Relaxed structures from a DFT study of the midpoint of the slip by 1/2[1-11] on (110) in a random bcc W0.25Mo0.75 alloy

They can include metastable forms and reference structures, such as a clean host or a free molecule. Learned potentials proposed many of the starting structures, and made any amorphous part.

The alloy (54 Mo and 18 W atoms), relaxed in r2SCAN with the slip held at 50% of its length:
72
Lattice="7.2848 -5.1511 0 1.8212 10.3022 0 -1.3659 0 13.5696" pbc="T T T"
W 6.836 -3.858 1.279
Mo 3.183 -1.295 1.267
Mo 5.915 -1.295 1.278
Mo 2.283 1.283 1.268
Mo 5.003 1.29 1.274
Mo 7.736 1.28 1.267
Mo 1.372 3.861 1.272
Mo 4.098 3.873 1.276
Mo 6.84 3.868 1.271
W 3.175 6.441 1.279
W 5.924 6.443 1.267
Mo 2.269 9.015 1.284
Mo 5.008 -2.572 3.508
Mo 1.369 0 3.501
Mo 4.099 0 3.498
Mo 6.829 0.003 3.496
Mo 0.457 2.575 3.505
W 3.188 2.574 3.494
Mo 5.922 2.576 3.498
Mo 5.004 5.146 3.501
Mo 2.271 5.151 3.504
W 7.736 5.155 3.504
W 1.367 7.725 3.498
Mo 4.101 7.724 3.498
Mo 6.826 -3.864 5.727
W 3.188 -1.291 5.726
Mo 5.919 -1.287 5.725
W 2.278 1.29 5.731
Mo 5.008 1.284 5.725
Mo 7.743 1.29 5.726
Mo 1.365 3.865 5.723
W 4.095 3.86 5.726
Mo 6.831 3.859 5.727
Mo 3.189 6.445 5.726
Mo 5.916 6.432 5.724
Mo 2.277 9.019 5.724
Mo 5.011 -2.574 7.952
Mo 1.361 -0.004 7.961
W 4.095 0.002 7.955
W 6.835 0.003 7.96
Mo 0.457 2.574 7.957
Mo 3.186 2.578 7.961
Mo 5.915 2.576 7.957
Mo 7.738 5.15 7.96
Mo 2.28 5.151 7.954
Mo 5.012 5.152 7.954
W 1.363 7.725 7.957
Mo 4.1 7.728 7.96
Mo 3.188 -1.287 10.183
Mo 5.914 -1.286 10.18
W -0.452 1.292 10.184
Mo 2.284 1.286 10.183
Mo 5.009 1.291 10.185
W 1.364 3.861 10.183
Mo 4.097 3.867 10.184
Mo 6.835 3.862 10.182
Mo 0.452 6.437 10.184
Mo 3.18 6.436 10.177
W 5.918 6.439 10.177
Mo 2.276 9.012 10.186
W 5.01 -2.581 12.417
Mo 1.369 0.001 12.4
Mo 4.095 -0.003 12.418
Mo 6.824 -0.005 12.41
Mo 0.464 2.578 12.404
Mo 3.19 2.582 12.409
Mo 5.907 2.573 12.403
Mo 7.743 5.147 12.41
Mo 2.283 5.164 12.416
W 5.015 5.153 12.406
Mo 1.358 7.725 12.417
W 4.095 7.727 12.406

The alloy (54 Mo and 18 W atoms), relaxed in r2SCAN with the slip held at 50% of its length:
72
Lattice="7.2848 -5.1511 0 1.8212 10.3022 0 0.4553 -1.2878 13.5697" pbc="T T T"
W 5.461 -3.854 1.075
Mo 1.82 -1.296 1.081
Mo 4.552 -1.294 1.076
Mo 7.286 -1.29 1.081
W 0.914 1.291 1.079
Mo 3.643 1.289 1.068
Mo 6.373 1.288 1.067
Mo 2.731 3.868 1.086
Mo 5.465 3.856 1.081
Mo 8.198 3.878 1.081
Mo 1.82 6.441 1.073
W 4.548 6.424 1.072
Mo 6.827 -3.857 3.509
Mo 3.184 -1.29 3.518
Mo 5.917 -1.279 3.514
Mo 2.272 1.275 3.507
W 5.007 1.286 3.501
Mo 7.743 1.295 3.506
Mo 1.369 3.863 3.508
Mo 4.098 3.855 3.516
Mo 6.834 3.859 3.519
W 3.189 6.444 3.502
Mo 5.916 6.435 3.509
W 2.276 9.019 3.51
W 5.012 -2.58 5.736
Mo 7.744 -2.575 5.738
Mo 1.359 0.002 5.741
W 4.097 0.002 5.74
Mo 6.829 -0.002 5.735
Mo 3.188 2.576 5.733
W 5.917 2.574 5.736
Mo 8.655 2.568 5.74
Mo 7.738 5.143 5.736
Mo 2.278 5.152 5.733
Mo 5.007 5.158 5.738
Mo 4.097 7.733 5.74
Mo 6.831 -3.86 7.959
Mo 3.184 -1.293 7.965
W 5.917 -1.286 7.962
Mo 2.278 1.285 7.96
Mo 5.007 1.288 7.967
Mo 7.738 1.288 7.962
W 1.373 3.868 7.961
Mo 4.101 3.865 7.958
Mo 6.829 3.863 7.958
W 3.186 6.438 7.965
Mo 5.923 6.44 7.964
Mo 2.272 9.014 7.967
Mo 5.006 -2.575 10.198
Mo 7.737 -2.575 10.189
W 1.372 0.002 10.194
Mo 4.102 0 10.195
Mo 6.832 0.002 10.195
W 3.184 2.574 10.19
Mo 5.922 2.578 10.194
Mo 8.652 2.578 10.194
Mo 5.004 5.146 10.192
Mo 2.273 5.151 10.196
W 7.737 5.152 10.191
Mo 4.098 7.724 10.199
W 6.834 -3.864 12.419
Mo 3.188 -1.283 12.422
Mo 5.918 -1.287 12.419
Mo 2.281 1.293 12.42
Mo 5.011 1.293 12.416
Mo 7.741 1.283 12.421
Mo 1.363 3.861 12.421
Mo 4.094 3.862 12.416
W 6.83 3.86 12.422
Mo 3.183 6.437 12.419
W 5.915 6.441 12.417
Mo 2.28 9.013 12.417

The alloy (54 Mo and 18 W atoms), relaxed in r2SCAN with the slip held at 50% of its length:
72
Lattice="7.2848 -5.1511 0 1.8212 10.3022 0 -0.4553 1.2878 13.5695" pbc="T T T"
Mo 4.554 -1.288 1.085
Mo 7.284 -1.284 1.089
W 0.915 1.291 1.084
Mo 3.648 1.288 1.078
Mo 6.373 1.288 1.088
Mo 2.733 3.862 1.092
Mo 5.46 3.861 1.086
Mo 8.194 3.862 1.086
Mo 1.819 6.434 1.082
W 4.549 6.437 1.088
W 7.285 6.436 1.091
Mo 3.642 9.019 1.084
Mo 6.382 -2.588 3.311
Mo 2.734 0.01 3.313
Mo 5.467 -0.002 3.316
Mo 1.823 2.577 3.309
W 4.552 2.563 3.314
Mo 7.289 2.569 3.299
Mo 6.36 5.148 3.322
Mo 0.91 5.166 3.317
Mo 3.634 5.153 3.322
W 2.738 7.736 3.301
Mo 5.466 7.724 3.312
W 1.814 10.302 3.32
Mo 5.001 -2.578 5.742
W 4.097 -0.001 5.745
Mo 0.451 2.573 5.743
W 3.187 2.58 5.743
Mo 5.919 2.57 5.742
Mo 1.374 7.737 5.732
Mo 4.099 7.725 5.743
Mo 1.369 0.005 5.753
Mo 6.83 -0.001 5.752
W 5.007 5.14 5.75
Mo 7.741 5.149 5.757
Mo 2.274 5.155 5.756
Mo 6.825 -3.862 7.977
Mo 3.191 -1.288 7.977
Mo 5.922 -1.285 7.968
Mo 2.272 1.283 7.977
W 5.004 1.291 7.975
W 7.745 1.293 7.973
Mo 1.367 3.859 7.969
Mo 4.099 3.862 7.979
Mo 6.83 3.861 7.972
Mo 3.188 6.44 7.971
Mo 5.918 6.44 7.97
W 2.276 9.013 7.977
W 5.004 -2.575 10.197
Mo 1.366 -0.003 10.202
Mo 4.099 0.001 10.202
Mo 6.828 0.001 10.194
W 0.459 2.579 10.201
Mo 3.189 2.577 10.2
Mo 5.921 2.577 10.201
W 2.274 5.149 10.193
Mo 5.011 5.152 10.197
Mo 7.742 5.153 10.199
Mo 1.364 7.726 10.201
Mo 4.093 7.723 10.198
Mo 6.831 -3.865 12.427
W 3.185 -1.286 12.431
W 5.923 -1.289 12.432
Mo 2.278 1.293 12.43
Mo 5.009 1.289 12.431
Mo 7.737 1.285 12.433
Mo 1.37 3.867 12.43
Mo 4.101 3.868 12.427
Mo 6.829 3.859 12.429
Mo 3.183 6.44 12.43
W 5.918 6.438 12.432
Mo 2.273 9.012 12.434

The alloy (54 Mo and 18 W atoms), relaxed in r2SCAN with the slip held at 50% of its length:
72
Lattice="7.2848 -5.1511 0 1.8212 10.3022 0 1.3659 0 13.5697" pbc="T T T"
Mo 4.553 -1.287 1.094
Mo 7.286 -1.285 1.101
W 0.912 1.292 1.096
Mo 3.645 1.291 1.094
Mo 6.372 1.288 1.098
Mo 2.733 3.861 1.102
Mo 5.464 3.86 1.096
Mo 8.198 3.86 1.097
Mo 1.817 6.435 1.099
W 4.548 6.437 1.098
W 7.284 6.439 1.102
Mo 3.643 9.016 1.095
Mo 6.376 -2.572 3.327
Mo 2.73 0.001 3.32
Mo 5.467 -0.001 3.32
Mo 8.196 0.004 3.322
Mo 1.818 2.576 3.327
W 4.553 2.571 3.32
Mo 7.286 2.574 3.324
Mo 6.368 5.148 3.323
Mo 3.642 5.151 3.324
W 9.104 5.153 3.322
W 2.736 7.723 3.319
Mo 5.465 7.729 3.32
W 4.553 -1.291 5.549
W 3.64 1.287 5.546
Mo 6.361 1.277 5.548
Mo 2.751 3.873 5.544
Mo 8.193 3.854 5.541
Mo 7.287 6.435 5.543
Mo 7.284 -1.286 5.557
Mo 0.905 1.294 5.554
W 5.466 3.859 5.556
Mo 1.824 6.435 5.551
Mo 4.556 6.448 5.553
Mo 3.636 9.019 5.554
Mo 5.018 -2.571 7.975
Mo 7.748 -2.567 7.99
Mo 1.361 -0.002 7.993
Mo 4.084 -0.007 7.982
W 6.829 0.003 7.983
Mo 3.188 2.575 7.98
Mo 5.912 2.569 7.989
Mo 8.655 2.576 7.986
Mo 7.745 5.147 7.973
W 2.277 5.159 7.981
Mo 5.009 5.152 7.985
W 4.099 7.725 7.986
W 6.825 -3.863 10.205
Mo 3.19 -1.292 10.218
Mo 5.917 -1.283 10.214
Mo 8.648 -1.285 10.211
W 2.28 1.289 10.212
Mo 5.012 1.289 10.211
Mo 7.743 1.291 10.209
W 4.094 3.861 10.207
Mo 6.831 3.864 10.208
Mo 9.563 3.863 10.209
Mo 3.186 6.439 10.216
Mo 5.917 6.434 10.205
W 5.008 -2.574 12.436
W 7.745 -2.577 12.436
Mo 1.367 -0.001 12.435
Mo 4.096 0.005 12.434
Mo 6.827 0.004 12.437
Mo 3.193 2.579 12.437
Mo 5.924 2.58 12.429
Mo 8.65 2.57 12.436
Mo 2.272 5.149 12.435
W 7.74 5.15 12.436
Mo 5.005 5.152 12.437
Mo 4.096 7.722 12.437

The alloy (54 Mo and 18 W atoms), relaxed in r2SCAN with the slip held at 50% of its length:
72
Lattice="7.2848 -5.1511 0 1.8212 10.3022 0 -1.3659 0 13.5699" pbc="T T T"
W 5.464 -3.863 1.107
Mo 1.821 -1.287 1.101
Mo 4.552 -1.287 1.099
Mo 7.283 -1.284 1.106
W 0.914 1.293 1.103
Mo 3.646 1.289 1.099
Mo 6.372 1.289 1.102
Mo 2.734 3.86 1.106
Mo 5.466 3.861 1.101
Mo 8.199 3.86 1.101
Mo 1.816 6.435 1.102
W 4.546 6.436 1.103
Mo 3.646 -2.576 3.332
Mo 6.376 -2.572 3.338
W -0.003 0.002 3.331
Mo 2.732 0.001 3.332
Mo 5.466 0.002 3.333
Mo 1.818 2.574 3.337
W 4.551 2.573 3.333
Mo 7.286 2.577 3.334
Mo 3.64 5.149 3.338
Mo 6.368 5.147 3.335
Mo 0.913 5.155 3.334
W 2.735 7.725 3.329
Mo 5.463 -3.87 5.555
Mo 1.821 -1.284 5.556
W 4.553 -1.292 5.556
Mo 7.284 -1.29 5.56
Mo 0.911 1.289 5.561
W 3.642 1.291 5.564
Mo 6.376 1.284 5.555
Mo 2.731 3.866 5.561
W 5.463 3.861 5.565
Mo 8.196 3.862 5.56
Mo 1.821 6.44 5.558
Mo 4.553 6.443 5.559
Mo 3.641 -2.58 7.786
Mo 6.372 -2.576 7.778
Mo 0.004 0.001 7.785
Mo 2.738 -0.007 7.79
W 5.459 0.003 7.783
Mo 1.823 2.578 7.792
Mo 4.552 2.578 7.784
Mo 7.283 2.576 7.792
W 0.911 5.148 7.792
Mo 3.644 5.155 7.779
Mo 6.381 5.16 7.79
W 2.723 7.723 7.782
Mo 3.181 -1.284 10.227
Mo 5.922 -1.28 10.216
W -0.454 1.292 10.213
Mo 2.27 1.287 10.228
Mo 5.005 1.285 10.22
W 1.371 3.862 10.22
Mo 4.111 3.86 10.217
Mo 6.83 3.864 10.229
Mo 0.449 6.436 10.223
Mo 3.189 6.436 10.212
W 5.917 6.442 10.22
Mo 2.276 9.01 10.218
W 5.015 -2.575 12.447
Mo 1.362 0.005 12.445
Mo 4.096 0.003 12.45
Mo 6.826 -0.002 12.448
Mo 0.459 2.58 12.45
Mo 3.192 2.577 12.442
Mo 5.918 2.568 12.446
Mo 7.741 5.147 12.446
Mo 2.276 5.153 12.449
W 5.006 5.151 12.449
Mo 1.365 7.721 12.447
W 4.097 7.732 12.447

The alloy (54 Mo and 18 W atoms), relaxed in r2SCAN with the slip held at 50% of its length:
72
Lattice="7.2848 -5.1511 0 1.8212 10.3022 0 0.4553 -1.2878 13.5697" pbc="T T T"
W 5.464 -3.863 1.122
Mo 1.822 -1.289 1.111
Mo 4.554 -1.287 1.114
Mo 7.284 -1.285 1.118
W 0.914 1.292 1.112
Mo 3.645 1.29 1.11
Mo 6.374 1.289 1.113
Mo 2.733 3.86 1.117
Mo 5.463 3.863 1.11
Mo 8.197 3.862 1.111
Mo 1.818 6.434 1.115
W 4.546 6.435 1.115
W 7.284 -5.15 3.337
Mo 3.643 -2.576 3.338
Mo 6.375 -2.574 3.344
Mo 2.734 0.001 3.336
Mo 5.466 0.001 3.337
Mo 8.196 0.003 3.337
Mo 1.82 2.574 3.342
W 4.554 2.573 3.337
Mo 7.286 2.578 3.339
Mo 3.64 5.149 3.344
Mo 6.369 5.148 3.341
W 2.734 7.726 3.334
Mo 5.463 -3.87 5.568
Mo 1.82 -1.284 5.569
W 4.555 -1.291 5.57
Mo 7.285 -1.287 5.572
Mo 0.907 1.288 5.57
W 3.644 1.289 5.574
Mo 6.374 1.285 5.572
Mo 2.732 3.863 5.57
W 5.461 3.862 5.573
Mo 8.199 3.86 5.571
Mo 1.823 6.44 5.569
Mo 4.552 6.445 5.571
Mo 7.282 -5.152 7.796
Mo 3.647 -2.576 7.797
Mo 6.374 -2.572 7.791
Mo 2.728 -0.004 7.797
W 5.46 0.003 7.799
W 8.2 0.001 7.799
Mo 1.823 2.574 7.793
Mo 4.554 2.578 7.803
Mo 7.282 2.574 7.795
Mo 3.645 5.152 7.792
Mo 6.376 5.153 7.79
W 2.73 7.724 7.797
W 5.462 -3.867 10.025
Mo 1.823 -1.284 10.022
Mo 4.544 -1.29 10.027
Mo 7.274 -1.291 10.021
W 0.911 1.291 10.02
Mo 3.648 1.293 10.023
Mo 6.38 1.29 10.026
W 2.727 3.86 10.022
Mo 5.471 3.875 10.024
Mo 8.206 3.861 10.018
Mo 1.822 6.429 10.025
Mo 4.547 6.44 10.021
W 6.836 -3.868 12.454
Mo 3.185 -1.284 12.46
Mo 5.913 -1.289 12.46
Mo 2.282 1.293 12.454
Mo 5.017 1.289 12.456
Mo 7.737 1.286 12.462
Mo 1.36 3.861 12.456
Mo 4.093 3.863 12.452
W 6.833 3.874 12.451
Mo 3.184 6.431 12.46
W 5.919 6.438 12.454
Mo 2.28 9.014 12.459
